Relaxed structures from a DFT study of an O vacancy near the interface of amorphous SiO2 on amorphous InGaZnO4 (model 2)

They can include metastable forms and reference structures, such as a clean host or a free molecule. Learned potentials proposed many of the starting structures, and made any amorphous part.

A reaction's end (Ga20H2In20O149Si35Zn20, charge +2), relaxed in r2SCAN:
246
Lattice="11 0 0 0 11 0 0 0 26.7144" pbc="T T T"
In 8.388 5.666 0.029
O 6.975 1.368 0.147
In 0.045 9.001 0.064
O 3.595 9 0.145
Zn 8.996 1.084 0.208
O 7.249 3.858 0.534
Zn 10.694 3.475 0.638
O 6.73 6.806 0.715
Zn 5.884 0.003 0.802
O 6.844 9.372 0.881
Ga 2.662 10.467 1.071
O 9.776 10.538 1.103
Zn 2.681 7.524 1.218
O 9.805 7.79 1.316
Zn 2.468 2.617 1.627
O 3.957 6.18 1.661
O 9.458 2.282 1.799
O 1.481 9.195 1.798
O 4.335 10.98 1.802
O 1.019 4.039 1.997
Zn 10.931 0.795 2.132
O 1.864 0.869 2.119
O 9.093 5.248 2.055
In 8.508 9.124 2.235
Zn 10.753 6.485 2.315
In 5.723 6.577 2.537
In 7.856 3.378 2.585
O 1.523 6.842 2.91
O 3.581 3.331 2.965
H 8.878 0.509 3.072
In 2.848 5.242 3.201
H 6.465 2.249 3.331
O 7.483 7.578 3.406
Ga 4.631 10.243 3.49
O 6.762 5.031 3.631
Ga 1.655 8.606 3.615
O 3.561 8.759 3.706
O 8.931 10.734 3.658
In 0.082 3.658 3.807
Ga 8.515 5.911 3.785
O 6.432 10.197 3.795
O 0.234 1.642 4.021
Zn 4.847 2.394 4.018
Zn 2.032 0.874 4.259
O 9.124 3.968 4.37
O 4.448 6.242 4.4
O 10.098 6.628 4.371
O 3.991 0.643 4.528
O 0.986 10.066 4.597
Ga 7.445 0.075 5.108
Zn 10.314 0.319 5.11
O 1.565 4.647 5.055
Zn 6.775 8.41 5.076
Ga 5.719 5.115 5.323
Ga 3.698 7.703 5.446
O 1.772 7.788 5.51
O 4.582 3.599 5.606
O 8.723 1.276 5.8
O 5.027 8.986 5.95
O 8.16 9.487 5.975
Ga 2.761 3.621 6.133
In 0.218 6.362 6.144
O 6.586 6.687 6.129
O 2.314 1.81 6.201
O 6.261 0.877 6.412
In 9.051 3.294 6.43
O 7.041 4.205 6.38
Ga 1.098 9.491 6.443
In 4.334 0.03 6.568
O 0.02 10.998 6.916
O 3.947 6.665 7.012
O 9.522 5.336 7.065
Zn 6.137 2.731 7.303
Ga 7.72 5.796 7.318
O 2.699 9.862 7.258
Ga 0.906 1.511 7.433
O 10.917 3.062 7.402
O 10.817 8.347 7.368
Zn 5.516 7.733 7.536
Ga 8.992 8.88 7.514
Zn 8.044 0.637 7.655
O 2.782 4.132 7.886
O 8.052 2.468 8.202
O 1.037 6.12 8.178
O 8.162 7.434 8.288
Ga 2.944 5.986 8.37
O 4.375 0.654 8.598
Zn 0.096 4.473 8.766
O 8.429 10.148 8.751
Zn 3.338 2.543 8.882
O 5.383 3.082 9.02
O 5.395 8.809 9.036
O 1.676 1.454 9.089
O 7.171 5.28 9.056
Ga 0.635 7.857 9.213
In 3.487 9.745 9.209
O 2.547 7.757 9.529
O 4.166 5.793 9.792
Ga 8.693 6.224 9.797
Ga 8.606 2.78 9.919
Ga 5.643 4.67 9.929
O 0.524 9.623 9.998
O 9.952 1.526 10.114
Zn 9.823 10.567 10.088
O 9.489 4.448 10.171
O 10.277 7.153 10.201
In 6.928 8.922 10.397
In 5.223 1.357 10.475
Ga 0.683 1.993 10.52
O 1.017 3.838 10.764
O 3.654 2.671 10.851
O 7.339 2.172 11.13
Ga 3.688 7.093 11.138
O 3.477 10.628 11.085
O 7.852 7.123 11.179
O 6.066 10.654 11.323
O 8.679 9.746 11.518
Ga 2.7 3.945 11.659
O 5.892 4.755 11.749
In 1.548 10.13 11.754
Zn 10.561 4.686 11.934
O 5.303 7.901 11.851
O 0.882 1.117 12.099
O 2.978 5.701 12.234
In 9.633 7.964 12.261
O 2.699 8.282 12.265
In 7.579 0.403 12.496
Zn 6.896 3.407 12.704
O 10.782 6.332 12.812
In 6.678 6.412 12.795
In 4.354 9.656 12.809
Zn 1.463 7.061 13.187
O 0.292 9.079 13.29
O 2.528 3.44 13.416
O 6.137 1.858 13.49
O 8.071 4.76 13.515
O 10.323 3.487 13.588
O 9.012 0.754 13.82
O 8.15 7.594 13.826
O 2.432 10.492 13.802
In 0.912 2.108 13.908
O 5.628 10.492 14.182
In 3.439 5.066 14.285
O 5.254 6.219 14.402
Si 1.124 9.86 14.492
Si 9.159 4.119 14.569
Si 5.593 1.007 14.774
O 0.161 0.08 14.997
Si 9.515 0.009 15.134
O 2.154 6.513 15.071
O 4.125 1.52 15.238
O 8.926 9.531 15.3
O 8.278 3.039 15.398
Si 8.16 8.124 15.359
O 4.016 8.242 15.598
O 1.619 2.474 15.742
O 9.842 5.033 15.736
Si 5.282 7.23 15.71
O 6.596 8.125 15.807
O 1.42 8.915 15.755
O 6.588 1.175 16.051
Si 2.512 7.771 16.057
Si 3.141 2.399 16.156
O 3.855 3.972 16.16
O 9.183 0.815 16.48
Si 7.979 1.886 16.487
O 8.913 7.278 16.489
O 5.053 6.214 16.948
Si 9.393 5.856 17.068
Si 4.629 4.736 17.435
O 2.546 7.51 17.631
O 3.155 1.929 17.685
O 5.903 3.884 17.849
O 8.187 5.117 17.853
O 7.993 2.465 17.988
O 10.546 6.138 18.164
O 0.743 0.756 18.431
Si 7.393 3.867 18.492
O 3.621 4.812 18.666
Si 2.014 1.744 18.811
Si 2.565 7.899 19.206
O 1.391 3.157 19.282
O 9.868 9.746 19.277
O 2.976 9.436 19.472
Si 10.85 0.026 19.586
Si 10.847 6.517 19.72
O 1.117 7.506 19.778
O 2.89 1.057 19.993
O 3.637 7.023 20.02
O 7.381 3.905 20.1
Si 3.784 5.433 20.165
O 9.91 1.101 20.382
O 9.677 7.388 20.446
O 0.116 5.121 20.519
Si 2.55 10.58 20.546
Si 9.289 8.951 20.614
Si 1.251 3.97 20.674
O 0.952 10.493 20.663
O 5.242 5.221 20.753
O 7.696 9.006 20.978
O 2.645 4.717 21.051
Si 6.512 4.454 21.35
Si 9.388 0.545 21.821
O 0.976 2.853 21.817
O 7.768 0.491 21.949
O 9.813 9.931 21.863
O 3.184 10.447 22.003
O 5.94 3.229 22.238
O 7.373 5.487 22.218
Si 7.24 9.958 22.237
O 5.649 9.83 22.327
O 10.037 1.467 22.978
Si 4.41 10.586 23.014
Si 0.459 2.217 23.193
O 4.885 1.086 23.364
O 9.623 4.897 23.41
O 8.919 7.34 23.395
Si 8.29 5.836 23.493
Si 5.345 2.606 23.577
O 7.824 9.638 23.733
O 1.383 1.163 24.04
O 3.998 3.361 24.151
O 0.472 3.402 24.29
O 0.937 5.954 24.285
Si 8.905 8.619 24.385
O 3.936 9.911 24.403
Si 10.785 4.831 24.502
O 6.485 2.759 24.742
O 3.214 7.335 24.783
O 7.54 5.58 24.879
O 10.3 9.215 24.882
Si 4.035 8.618 25.347
Si 2.066 6.347 25.372
O 5.612 8.246 25.428
Si 1.246 1.231 25.659
Si 3.492 3.511 25.669
O 8.214 8.078 25.795
O 2.783 4.943 25.898
O 10.24 4.856 26.059
O 2.41 2.35 26.227
O 10.84 1.75 26.313
O 1.587 10.776 26.278
Si 6.367 2.836 26.351
Si 6.774 8.142 26.508
O 1.321 7.127 26.585
O 4.769 3.137 26.652

A reaction's end (Ga20H2In20O149Si35Zn20, charge +2), relaxed in r2SCAN:
246
Lattice="11 0 0 0 11 0 0 0 26.7144" pbc="T T T"
In 8.278 5.597 0.011
O 1.317 6.984 0.006
O 6.894 1.293 0.101
In 0 9.038 0.052
Zn 8.89 1.008 0.226
O 3.513 9.057 0.165
Zn 10.565 3.377 0.534
O 7.162 3.81 0.524
O 6.728 6.83 0.726
Zn 5.759 10.921 0.69
O 6.877 9.403 1.016
Ga 2.514 10.53 1.07
O 9.771 10.52 1.107
Zn 2.72 7.598 1.305
O 9.892 7.743 1.313
Zn 2.31 2.675 1.593
Zn 0.052 6.205 1.616
O 4.226 0.031 1.737
O 9.375 2.307 1.718
O 3.985 6.224 1.696
O 1.425 9.19 1.81
O 0.852 4.158 1.85
O 9.056 5.255 2.006
O 1.673 0.92 2.068
Zn 10.681 0.844 2.27
In 8.726 9.1 2.362
In 7.84 3.404 2.613
In 5.763 6.62 2.571
O 1.447 6.779 2.913
O 3.38 3.323 2.995
H 6.774 10.482 3.061
H 6.373 2.329 3.242
In 2.918 5.317 3.284
O 7.479 7.641 3.422
Ga 4.4 10.254 3.411
Ga 1.488 8.538 3.63
O 6.813 5.086 3.654
Ga 8.627 6 3.717
O 3.428 8.745 3.674
O 8.741 10.702 3.738
In 0.128 3.765 3.765
O 6.222 10.255 3.818
Zn 4.779 2.407 4.009
O 0.184 1.746 4.057
Zn 1.94 0.945 4.197
O 3.841 0.653 4.44
O 9.182 4.06 4.354
O 4.498 6.328 4.42
O 9.959 6.856 4.584
O 0.873 10.076 4.597
Zn 10.234 0.268 4.955
O 1.552 4.716 5.071
Zn 6.813 8.354 5.136
Ga 7.526 0.121 5.246
Ga 5.773 5.121 5.328
Ga 3.662 7.762 5.439
O 4.53 3.72 5.472
O 1.726 7.828 5.512
O 8.821 1.316 5.878
O 5.014 9.031 5.893
O 6.117 1.076 6.043
Ga 2.778 3.695 6.116
O 8.018 9.497 6.122
O 2.374 1.869 6.18
In 0.173 6.417 6.186
O 6.568 6.675 6.214
In 9.09 3.361 6.391
O 7.054 4.183 6.419
Ga 1.039 9.532 6.449
In 4.314 0.093 6.483
O 10.977 0.104 6.936
O 3.892 6.758 7.014
O 9.528 5.34 7.199
O 2.656 9.942 7.219
Zn 6.361 2.536 7.346
Ga 1.002 1.574 7.398
O 10.952 3.082 7.399
Ga 7.701 5.767 7.388
O 10.799 8.395 7.41
Zn 5.489 7.773 7.527
Ga 8.945 8.863 7.588
Zn 9.128 0.739 7.804
O 2.836 4.167 7.876
O 8.195 2.419 8.206
O 1.043 6.144 8.193
Ga 2.955 6.012 8.377
O 8.123 7.43 8.378
O 4.439 0.642 8.528
Zn 0.048 4.513 8.743
Zn 3.425 2.575 8.84
O 8.579 10.18 8.811
O 5.481 3.038 8.988
O 1.762 1.475 9.058
O 7.219 5.22 9.123
O 5.404 8.811 9.05
Ga 0.655 7.864 9.233
In 3.499 9.767 9.156
O 2.579 7.766 9.533
O 4.212 5.791 9.775
Ga 8.726 6.199 9.841
Ga 8.638 2.774 9.944
Ga 5.655 4.621 9.942
O 10.013 1.486 10.002
O 0.583 9.625 10.015
O 9.535 4.429 10.222
O 10.301 7.157 10.227
Zn 9.868 10.502 10.254
In 5.276 1.326 10.421
In 6.956 8.884 10.401
Ga 0.734 1.984 10.474
O 3.755 2.715 10.81
O 1.062 3.816 10.778
O 3.516 10.645 11.046
Ga 3.735 7.091 11.122
O 7.395 2.143 11.156
O 7.89 7.097 11.222
O 6.091 10.633 11.316
Ga 2.749 3.933 11.644
O 8.678 9.706 11.599
O 5.902 4.732 11.766
O 5.352 7.887 11.843
In 1.608 10.129 11.756
Zn 10.623 4.661 11.959
O 0.882 1.107 12.065
O 3.011 5.698 12.22
In 9.659 7.925 12.312
O 2.761 8.288 12.265
In 7.56 0.369 12.548
Zn 6.927 3.389 12.703
O 10.838 6.31 12.833
In 6.703 6.382 12.811
In 4.412 9.661 12.766
Zn 1.516 7.062 13.174
O 0.336 9.066 13.281
O 2.583 3.416 13.399
O 6.15 1.863 13.512
O 8.096 4.733 13.53
O 10.356 3.47 13.609
O 9.023 0.737 13.836
O 2.459 10.506 13.79
In 0.952 2.092 13.883
O 8.178 7.548 13.864
O 5.676 10.49 14.162
In 3.47 5.056 14.271
O 5.275 6.222 14.407
Si 1.156 9.857 14.483
Si 9.186 4.098 14.585
Si 5.615 0.997 14.787
O 0.186 0.072 14.987
O 2.19 6.506 15.062
Si 9.542 10.989 15.142
O 4.145 1.484 15.261
O 8.97 9.502 15.304
O 8.315 3.016 15.42
Si 8.18 8.107 15.384
O 4.04 8.242 15.616
O 1.644 2.47 15.72
O 9.852 5.03 15.749
Si 5.304 7.23 15.718
O 1.452 8.913 15.746
O 6.611 8.137 15.814
O 6.615 1.149 16.06
O 3.886 3.958 16.147
Si 2.535 7.762 16.053
Si 3.16 2.391 16.153
O 9.207 0.783 16.495
Si 8.006 1.857 16.5
O 8.901 7.261 16.533
O 5.085 6.204 16.95
Si 9.402 5.839 17.089
Si 4.651 4.724 17.427
O 2.547 7.496 17.627
O 3.153 1.939 17.687
O 5.919 3.866 17.849
O 8.215 5.08 17.885
O 8.004 2.43 18.003
O 10.56 6.137 18.174
O 0.735 0.764 18.414
Si 7.404 3.833 18.505
O 3.629 4.808 18.646
Si 2.003 1.753 18.802
Si 2.569 7.9 19.197
O 1.378 3.167 19.27
O 9.85 9.753 19.262
O 2.975 9.44 19.453
Si 10.836 0.033 19.565
Si 10.851 6.531 19.727
O 1.122 7.518 19.781
O 2.872 1.063 19.989
O 3.641 7.022 20.009
O 7.372 3.855 20.113
Si 3.787 5.43 20.144
O 9.896 1.115 20.349
O 0.117 5.137 20.529
O 9.682 7.404 20.452
Si 2.536 10.58 20.527
Si 9.278 8.966 20.607
O 0.938 10.489 20.638
Si 1.248 3.98 20.662
O 5.247 5.215 20.727
O 2.649 4.715 21.033
O 7.686 9.005 20.976
Si 6.493 4.428 21.345
Si 9.351 0.573 21.784
O 0.962 2.868 21.805
O 9.793 9.965 21.845
O 7.729 0.503 21.898
O 3.171 10.432 21.982
O 5.884 3.219 22.233
O 7.361 5.461 22.206
Si 7.224 9.969 22.225
O 5.636 9.798 22.331
O 9.975 1.52 22.935
Si 4.387 10.549 23.005
Si 0.408 2.242 23.168
O 4.874 1.044 23.369
O 9.623 4.973 23.408
O 8.831 7.382 23.383
Si 8.256 5.861 23.479
Si 5.301 2.577 23.568
O 7.823 9.701 23.729
O 1.315 1.16 23.996
O 3.932 3.298 24.14
O 0.431 3.426 24.271
O 0.959 5.964 24.345
Si 8.871 8.65 24.384
O 3.879 9.861 24.378
Si 10.774 4.866 24.504
O 6.433 2.759 24.734
O 10.302 9.188 24.849
O 7.49 5.595 24.853
O 3.231 7.295 24.917
Si 4.013 8.635 25.402
Si 2.085 6.282 25.461
O 5.608 8.378 25.547
Si 1.135 1.196 25.61
Si 3.434 3.418 25.662
O 8.198 8.152 25.814
O 2.782 4.866 25.937
O 10.206 4.892 26.059
O 10.703 1.699 26.195
O 2.301 2.306 26.204
O 1.493 10.744 26.23
Si 6.302 2.772 26.344
O 4.695 3.012 26.645
Si 6.8 8.212 26.599

A reaction's end (Ga20H2In20O149Si35Zn20, charge +2), relaxed in r2SCAN:
246
Lattice="11 0 0 0 11 0 0 0 26.7144" pbc="T T T"
O 1.396 6.991 0
Zn 8.926 0.939 0.112
O 6.909 1.208 0.069
O 3.623 9.07 0.155
O 7.192 3.719 0.467
Zn 10.518 3.32 0.585
O 6.759 6.761 0.666
O 6.872 9.289 0.942
O 9.762 10.406 0.914
Zn 5.838 10.876 0.852
Ga 2.599 10.551 1.092
O 9.952 7.619 1.229
Zn 2.823 7.609 1.278
Zn 2.152 2.72 1.589
Zn 0.183 6.196 1.615
O 9.362 2.145 1.695
O 4.046 6.203 1.691
O 1.491 9.209 1.777
O 4.278 0.023 1.855
O 0.775 4.215 1.883
O 8.984 5.099 1.971
O 1.643 0.916 2.066
In 8.702 9.008 2.143
Zn 10.64 0.682 2.29
In 7.825 3.285 2.543
In 5.826 6.612 2.529
O 3.32 3.354 2.927
O 1.585 6.862 2.889
H 6.332 2.258 3.22
In 2.958 5.349 3.309
O 7.627 7.553 3.419
Ga 4.664 10.285 3.547
O 6.768 5.04 3.628
Ga 8.599 5.854 3.65
Ga 1.652 8.637 3.588
O 9.394 10.492 3.556
O 3.577 8.806 3.695
O 6.503 10.193 3.744
Zn 4.754 2.502 3.822
In 0.044 3.969 3.856
Zn 2.052 0.994 4.094
O 0.331 1.928 4.133
O 9.011 3.789 4.317
O 10.278 6.131 4.349
O 4.527 6.369 4.426
O 4.006 0.737 4.495
O 1.127 10.174 4.585
Ga 7.975 10.736 4.693
Zn 10.461 0.489 5.059
O 1.662 4.733 5.125
Zn 6.727 8.373 5.067
Ga 5.767 5.15 5.295
O 4.563 3.695 5.426
Ga 3.696 7.81 5.45
O 1.747 7.851 5.481
O 8.579 1.178 5.681
H 6.382 1.42 5.714
O 5.021 9.106 5.933
O 8.179 9.36 5.962
Ga 2.829 3.658 6.144
In 0.293 6.359 6.167
O 6.576 6.71 6.181
O 2.445 1.826 6.332
In 9.038 3.271 6.36
O 7.035 4.228 6.416
Ga 1.095 9.541 6.412
In 4.129 0.238 6.581
O 6.085 1.161 6.597
O 0.014 0.057 6.878
O 3.9 6.792 7.029
O 9.532 5.319 7.107
O 10.92 3.077 7.327
Ga 7.732 5.815 7.345
O 2.67 9.89 7.286
Ga 0.924 1.546 7.443
O 10.844 8.367 7.368
Zn 7.991 0.592 7.517
Zn 5.505 7.812 7.519
Ga 9.019 8.859 7.53
Zn 6.212 2.934 7.576
O 2.923 4.178 7.891
O 8.111 2.431 8.167
O 1.05 6.115 8.196
O 8.184 7.43 8.324
Ga 2.965 6.024 8.388
O 4.352 0.677 8.651
Zn 10.948 4.528 8.674
O 8.438 10.181 8.689
Zn 3.318 2.58 8.934
O 1.652 1.497 9.109
O 7.164 5.273 9.084
O 5.405 8.821 9.063
O 5.375 3.105 9.22
Ga 0.642 7.876 9.226
In 3.503 9.751 9.216
O 2.544 7.778 9.55
O 4.188 5.85 9.818
Ga 8.693 6.235 9.825
Ga 8.618 2.768 9.909
Ga 5.649 4.736 10.028
O 0.524 9.643 10.001
Zn 9.819 10.583 10.038
O 9.963 1.532 10.13
O 9.486 4.453 10.157
O 10.283 7.167 10.214
In 6.901 8.919 10.452
In 5.133 1.334 10.581
Ga 0.683 2.023 10.559
O 0.997 3.856 10.828
O 3.551 2.629 10.915
O 3.488 10.624 11.111
O 7.373 2.204 11.152
Ga 3.68 7.117 11.166
O 7.846 7.12 11.209
O 6.075 10.666 11.367
O 8.683 9.755 11.484
Ga 2.665 3.96 11.709
O 5.862 4.779 11.842
In 1.541 10.151 11.762
Zn 10.557 4.701 11.948
O 5.3 7.916 11.887
O 0.875 1.126 12.13
O 2.972 5.719 12.254
In 9.633 7.989 12.27
O 2.684 8.296 12.285
In 7.632 0.444 12.458
Zn 6.911 3.414 12.732
O 10.76 6.348 12.83
In 6.687 6.433 12.85
In 4.336 9.653 12.86
Zn 1.45 7.062 13.197
O 0.281 9.102 13.297
O 6.141 1.839 13.474
O 2.521 3.467 13.468
O 8.078 4.781 13.534
O 10.319 3.492 13.601
O 9.021 0.742 13.833
O 8.147 7.638 13.845
O 2.429 10.499 13.819
In 0.911 2.121 13.938
O 5.59 10.485 14.232
In 3.457 5.092 14.301
O 5.258 6.25 14.441
Si 1.118 9.87 14.504
Si 9.163 4.128 14.584
Si 5.59 1.01 14.775
O 0.168 0.093 15.018
O 2.149 6.527 15.064
Si 9.524 0.013 15.155
O 4.134 1.567 15.228
O 8.949 9.535 15.35
O 8.269 3.048 15.398
Si 8.157 8.143 15.388
O 4.002 8.261 15.623
Si 5.279 7.264 15.747
O 1.617 2.474 15.774
O 9.849 5.032 15.754
O 6.592 8.16 15.834
O 1.404 8.918 15.764
O 6.59 1.178 16.047
Si 2.497 7.774 16.061
Si 3.147 2.422 16.165
O 3.844 4.004 16.174
O 9.19 0.833 16.489
Si 7.976 1.891 16.487
O 8.89 7.265 16.503
O 5.053 6.246 16.983
Si 9.397 5.855 17.084
Si 4.633 4.756 17.444
O 2.518 7.475 17.627
O 3.185 1.939 17.69
O 5.916 3.898 17.81
O 8.211 5.109 17.89
O 7.989 2.459 17.989
O 10.564 6.154 18.158
O 0.758 0.774 18.415
Si 7.388 3.86 18.489
O 3.642 4.813 18.687
Si 2.032 1.755 18.805
Si 2.558 7.899 19.192
O 9.876 9.754 19.244
O 1.417 3.174 19.268
O 2.955 9.446 19.405
Si 10.852 0.039 19.558
Si 10.851 6.523 19.719
O 1.123 7.508 19.794
O 2.897 1.057 19.991
O 3.643 7.045 20.011
O 7.335 3.863 20.091
Si 3.788 5.456 20.177
O 9.903 1.113 20.343
O 9.679 7.399 20.43
O 0.111 5.121 20.509
Si 2.547 10.569 20.509
Si 9.293 8.965 20.584
O 0.95 10.502 20.638
Si 1.258 3.98 20.661
O 5.244 5.258 20.775
O 7.702 9.015 20.951
O 2.64 4.744 21.055
Si 6.489 4.433 21.344
Si 9.375 0.564 21.782
O 0.984 2.847 21.787
O 9.814 9.954 21.826
O 7.755 0.498 21.912
O 3.196 10.358 21.947
O 5.877 3.221 22.218
O 7.408 5.43 22.186
Si 7.257 9.958 22.222
O 5.671 9.78 22.337
O 10.019 1.494 22.935
Si 4.403 10.526 22.975
Si 0.455 2.215 23.159
O 4.841 1.041 23.284
O 8.867 7.344 23.337
O 9.666 4.934 23.409
Si 5.294 2.553 23.539
Si 8.3 5.825 23.459
O 7.878 9.67 23.711
O 1.364 1.134 23.989
O 3.943 3.281 24.14
O 0.497 3.402 24.253
Si 8.927 8.605 24.346
O 0.983 5.939 24.361
O 3.911 9.865 24.364
Si 10.813 4.823 24.509
O 6.441 2.678 24.696
O 7.524 5.561 24.827
O 10.375 9.108 24.792
O 3.238 7.308 24.884
Si 2.131 6.269 25.447
O 5.634 8.276 25.442
Si 4.053 8.628 25.37
Si 1.176 1.183 25.607
Si 3.463 3.402 25.669
O 8.241 8.105 25.768
O 2.844 4.868 25.94
O 10.242 4.823 26.059
O 10.733 1.68 26.166
O 2.304 2.322 26.215
O 1.573 10.745 26.238
Si 6.317 2.68 26.306
Si 6.815 8.126 26.5
O 4.723 2.957 26.63
In 8.316 5.522 26.696
In 0.09 8.973 26.706

A reaction's end (Ga20H2In20O149Si35Zn20, charge +2), relaxed in r2SCAN:
246
Lattice="11 0 0 0 11 0 0 0 26.7144" pbc="T T T"
O 1.34 6.988 0.036
In 0.014 9.115 0.12
Zn 8.998 1.113 0.238
O 6.974 1.269 0.181
O 3.603 9.119 0.19
O 7.375 3.729 0.402
Zn 10.719 3.434 0.571
O 6.711 6.767 0.673
Zn 5.872 10.923 0.903
O 6.892 9.323 0.979
O 9.762 10.573 1.085
Ga 2.587 10.563 1.151
Zn 2.759 7.67 1.301
O 9.901 7.844 1.426
Zn 0.097 6.303 1.562
Zn 2.447 2.608 1.72
O 3.956 6.274 1.703
O 4.279 0.065 1.848
O 9.537 2.381 1.819
O 1.474 9.205 1.82
O 1.004 4.135 1.948
O 9.146 5.299 1.953
O 1.699 0.914 2.188
In 8.597 9.193 2.341
Zn 10.643 0.752 2.431
In 5.75 6.641 2.546
In 7.902 3.406 2.557
H 5.453 4.173 2.658
O 3.69 3.407 2.9
O 1.44 6.798 2.933
O 6.249 4.639 3
In 2.852 5.287 3.23
H 6.497 2.137 3.477
O 7.51 7.43 3.451
Ga 4.558 10.262 3.516
Ga 8.939 6.16 3.616
Ga 1.507 8.538 3.645
In 0.025 3.68 3.737
O 3.471 8.78 3.692
O 8.945 10.752 3.667
O 6.362 10.094 3.804
Zn 4.85 2.422 4.136
O 0.176 1.714 4.177
Zn 1.947 0.854 4.303
O 9.076 4.245 4.314
O 4.466 6.301 4.407
O 3.918 0.669 4.539
O 10.128 7.065 4.582
O 0.934 10.047 4.617
Ga 7.483 0.17 4.901
O 1.488 4.642 5.042
Zn 10.2 0.255 5.123
Zn 6.806 8.463 5.094
Ga 3.676 7.771 5.398
O 1.8 7.79 5.577
O 8.671 1.4 5.736
O 4.384 3.645 5.665
Ga 5.294 5.309 5.81
O 4.945 9.018 5.986
O 8.075 9.616 6.057
Ga 2.576 3.583 6.184
In 0.197 6.387 6.192
O 6.542 6.821 6.198
O 6.216 0.935 6.3
O 2.243 1.762 6.253
In 9.001 3.36 6.406
O 6.864 4.325 6.357
Ga 1.062 9.506 6.465
In 4.298 0.076 6.567
O 4.044 6.467 6.943
O 10.92 10.98 6.93
O 9.467 5.341 7.043
Zn 6.13 2.74 7.278
Ga 7.698 5.863 7.292
O 2.647 9.925 7.282
O 10.882 3.076 7.398
O 10.811 8.368 7.414
Zn 7.943 0.61 7.531
Ga 0.809 1.486 7.458
Zn 5.503 7.831 7.548
Ga 8.987 8.932 7.519
O 2.669 4.111 7.941
O 8.019 2.466 8.153
O 1.025 6.117 8.172
O 8.19 7.471 8.307
Ga 2.934 5.97 8.369
O 4.384 0.669 8.598
Zn 0.168 4.43 8.799
O 8.381 10.194 8.761
Zn 3.316 2.513 8.879
O 5.359 3.107 8.995
O 7.173 5.307 9.034
O 1.638 1.433 9.092
O 5.339 8.805 9.086
Ga 0.629 7.869 9.212
In 3.445 9.784 9.215
O 2.554 7.749 9.453
O 4.174 5.8 9.77
Ga 8.708 6.225 9.783
Ga 8.593 2.778 9.867
Ga 5.658 4.683 9.909
O 0.519 9.631 10.001
O 9.941 1.536 10.099
Zn 9.81 10.581 10.064
O 9.482 4.441 10.158
O 10.3 7.134 10.215
In 6.954 8.939 10.363
In 5.246 1.382 10.466
Ga 0.668 1.985 10.532
O 3.643 2.654 10.844
O 1.01 3.834 10.758
O 7.332 2.175 11.1
Ga 3.707 7.094 11.114
O 3.459 10.648 11.088
O 7.856 7.129 11.164
O 6.065 10.655 11.304
O 8.69 9.747 11.512
Ga 2.701 3.939 11.648
O 5.897 4.757 11.73
In 1.534 10.136 11.76
Zn 10.536 4.683 11.924
O 5.303 7.896 11.854
O 0.863 1.116 12.112
O 2.989 5.697 12.209
O 2.687 8.277 12.207
In 9.634 7.958 12.255
In 7.58 0.399 12.478
Zn 6.904 3.409 12.684
O 10.774 6.319 12.816
In 6.68 6.416 12.779
In 4.356 9.655 12.78
Zn 1.465 7.051 13.144
O 0.296 9.065 13.288
O 2.518 3.442 13.406
O 6.141 1.859 13.469
O 8.069 4.758 13.508
O 10.316 3.485 13.584
O 9.009 0.737 13.809
O 8.153 7.586 13.819
O 2.441 10.464 13.798
In 0.904 2.115 13.914
O 5.623 10.493 14.16
In 3.445 5.064 14.264
O 5.259 6.213 14.391
Si 1.127 9.846 14.49
Si 9.155 4.117 14.565
Si 5.593 1.006 14.753
O 0.167 0.072 14.984
O 2.15 6.51 15.029
Si 9.521 10.993 15.12
O 4.13 1.53 15.222
O 8.944 9.511 15.298
O 8.277 3.031 15.388
Si 8.157 8.115 15.352
O 4.01 8.232 15.586
O 1.621 2.469 15.743
O 9.836 5.027 15.738
Si 5.283 7.228 15.696
O 6.589 8.136 15.785
O 1.416 8.905 15.758
O 6.592 1.159 16.028
Si 2.506 7.752 16.032
Si 3.145 2.4 16.15
O 3.846 3.978 16.151
O 9.188 0.802 16.464
Si 7.982 1.868 16.468
O 8.882 7.259 16.493
O 5.067 6.214 16.938
Si 9.385 5.846 17.072
Si 4.641 4.732 17.416
O 2.538 7.451 17.599
O 3.167 1.925 17.678
O 5.916 3.865 17.793
O 8.2 5.091 17.872
O 7.996 2.435 17.973
O 10.54 6.146 18.163
O 0.749 0.768 18.433
Si 7.389 3.834 18.472
O 3.661 4.801 18.669
Si 2.032 1.741 18.811
Si 2.572 7.884 19.161
O 1.425 3.159 19.29
O 9.864 9.759 19.288
O 2.967 9.431 19.379
Si 10.86 0.032 19.588
Si 10.857 6.519 19.716
O 1.134 7.499 19.762
O 2.907 1.036 19.986
O 3.657 7.035 19.987
O 7.34 3.841 20.077
Si 3.811 5.448 20.157
O 9.937 1.111 20.399
O 0.133 5.122 20.512
O 9.705 7.399 20.461
Si 2.566 10.543 20.498
Si 9.312 8.961 20.635
O 0.97 10.471 20.642
Si 1.279 3.981 20.673
O 5.266 5.255 20.764
O 2.668 4.74 21.046
O 7.726 9.01 21.021
Si 6.524 4.447 21.333
Si 9.417 0.558 21.839
O 1.01 2.871 21.825
O 9.847 9.946 21.879
O 3.224 10.324 21.932
O 7.796 0.498 21.98
O 7.468 5.466 22.131
O 5.933 3.263 22.26
Si 7.281 9.962 22.284
O 5.695 9.8 22.395
O 10.069 1.492 22.988
Si 4.402 10.543 22.984
O 4.809 1.079 23.241
Si 0.492 2.243 23.203
O 9.7 4.952 23.404
Si 8.329 5.84 23.433
O 8.919 7.358 23.38
Si 5.325 2.561 23.552
O 7.885 9.663 23.778
O 1.414 1.184 24.05
O 4.006 3.319 24.185
O 0.52 3.44 24.292
O 1.02 5.979 24.359
Si 8.938 8.605 24.408
O 3.898 9.907 24.384
Si 10.844 4.873 24.509
O 6.476 2.595 24.713
O 7.519 5.543 24.776
O 10.354 9.15 24.902
O 3.241 7.35 24.956
Si 4.051 8.685 25.411
Si 2.129 6.303 25.49
O 5.64 8.366 25.491
Si 1.233 1.244 25.667
Si 3.529 3.455 25.713
O 8.241 8.045 25.811
O 2.852 4.898 25.963
O 10.272 4.914 26.066
O 10.797 1.772 26.227
O 2.413 2.33 26.274
Si 6.401 2.716 26.318
O 1.554 10.795 26.311
Si 6.813 8.152 26.551
O 4.825 3.076 26.666
In 8.307 5.592 26.651
